Relaxed crystal structures

Gd2GeB2O8 (Pbcn), relaxed in r2SCAN:
{"group": "Pbcn", "cell": {"a": 13.518, "b": 4.421, "c": 9.337}, "sites": [["Gd", "8d", 0.1401, 0.0414, 0.0257], ["Ge", "4c", 0, 0.5748, 0.25], ["B", "8d", 0.2003, 0.4692, 0.2965], ["O", "8d", 0.0045, 0.2033, 0.9019], ["O", "8d", 0.1067, 0.343, 0.2327], ["O", "8d", 0.1922, 0.4622, 0.45], ["O", "8d", 0.2159, 0.2178, 0.7413]]}

Gd2GeB2O8 (P21/c), relaxed in r2SCAN:
{"group": "P2_1/n", "cell": {"a": 4.429, "b": 9.461, "c": 13.338, "beta": 88.7}, "sites": [["Gd", "4e", 0.0702, 0.0668, 0.1217], ["Gd", "4e", 0.04, 0.4753, 0.8692], ["Ge", "4e", 0.5093, 0.1889, 0.8187], ["B", "4e", 0.6129, 0.2643, 0.0045], ["B", "4e", 0.5083, 0.3115, 0.1911], ["O", "4e", 0.8023, 0.3863, 0.0068], ["O", "4e", 0.7852, 0.13, -0.0175], ["O", "4e", 0.413, 0.2519, 0.096], ["O", "4e", 0.3799, 0.2862, 0.9197], ["O", "4e", 0.4563, 0.4609, 0.2001], ["O", "4e", 0.4466, 0.009, 0.8246], ["O", "4e", 0.835, 0.2727, 0.2014], ["O", "4e", 0.8569, 0.2643, 0.7782]]}

Gd4O4(BO3)Cl (P21/c), relaxed in r2SCAN:
{"group": "P2_1/c", "cell": {"a": 8.747, "b": 8.135, "c": 12.479, "beta": 121.14}, "sites": [["Gd", "4e", 0.0745, 0.1376, 0.4212], ["Gd", "4e", 0.0807, 0.6176, 0.4122], ["Gd", "4e", 0.3002, 0.1262, 0.7811], ["Gd", "4e", 0.3187, 0.6143, 0.7807], ["B", "4e", 0.3679, 0.1302, 0.0867], ["O", "4e", 0.0403, 0.1224, 0.5969], ["O", "4e", 0.0694, 0.6225, 0.5922], ["O", "4e", 0.1769, 0.1169, 0.2811], ["O", "4e", 0.1924, 0.6369, 0.2757], ["O", "4e", 0.2785, 0.1144, 0.9585], ["O", "4e", 0.3847, 0.2155, 0.6359], ["O", "4e", 0.4283, 0.5059, 0.6615], ["Cl", "4e", 0.3836, 0.6441, 0.0348]]}

Gd3WO6(BO3) (P63), relaxed in r2SCAN:
{"group": "P6_3", "cell": {"a": 8.555, "c": 5.414}, "sites": [["Gd", "6c", 0.083, 0.3583, 0], ["W", "2b", "1/3", "2/3", 0.4585], ["B", "2a", 0, 0, 0.3376], ["O", "6c", 0.0507, 0.1793, 0.3465], ["O", "6c", 0.1353, 0.619, 0.2282], ["O", "6c", 0.1988, 0.7312, 0.6648]]}

GdB2O4(OH) (P21/c), relaxed in r2SCAN:
{"group": "P2_1/c", "cell": {"a": 4.65, "b": 7.368, "c": 9.188, "beta": 90.83}, "sites": [["Gd", "4e", 0.9927, 0.108, 0.3349], ["B", "4e", 0.4686, 0.2618, 0.0863], ["B", "4e", 0.5572, 0.4072, 0.3434], ["O", "4e", 0.2469, 0.3878, 0.0461], ["O", "4e", 0.6569, 0.2906, 0.4632], ["O", "4e", 0.6665, 0.3324, 0.2059], ["O", "4e", 0.3257, 0.0917, 0.143], ["O", "4e", 0.234, 0.4116, 0.3439], ["H", "4e", 0.1885, 0.4537, 0.4417]]}

GdB3O6 (C2/c), relaxed in r2SCAN:
{"group": "I2/a", "cell": {"a": 7.823, "b": 8.031, "c": 6.251, "beta": 93.78}, "sites": [["Gd", "4e", 0.25, 0.0479, 0], ["B", "4e", 0.25, 0.4706, 0], ["B", "8f", 0.5245, 0.3146, 0.1124], ["O", "8f", 0.3548, 0.3606, 0.1469], ["O", "8f", 0.6486, 0.4363, 0.1438], ["O", "8f", 0.5491, 0.158, 0.0537]]}

Gd3(BO3)2F3 (C2/c), relaxed in r2SCAN:
{"group": "C2/c", "cell": {"a": 12.733, "b": 6.203, "c": 8.271, "beta": 97.33}, "sites": [["Gd", "4e", 0, 0.0998, 0.25], ["Gd", "8f", 0.1771, 0.3944, 0.6785], ["B", "8f", 0.1801, 0.0926, 0.0219], ["O", "8f", 0.1496, 0.2295, 0.1373], ["O", "8f", 0.1482, 0.1055, 0.8573], ["O", "8f", 0.24, 0.4454, 0.4257], ["F", "4e", 0, 0.4792, 0.25], ["F", "8f", 0.052, 0.1783, 0.5388]]}

GdB2O4F (P21/c), relaxed in r2SCAN:
{"group": "P2_1/c", "cell": {"a": 4.603, "b": 7.397, "c": 9.124, "beta": 91.69}, "sites": [["Gd", "4e", 0.9897, 0.1079, 0.3349], ["B", "4e", 0.4716, 0.2587, 0.0856], ["B", "4e", 0.5695, 0.4092, 0.3426], ["O", "4e", 0.2465, 0.3852, 0.0457], ["O", "4e", 0.6538, 0.2919, 0.4612], ["O", "4e", 0.6798, 0.335, 0.2047], ["O", "4e", 0.3424, 0.0943, 0.1523], ["F", "4e", 0.2378, 0.4044, 0.3365]]}
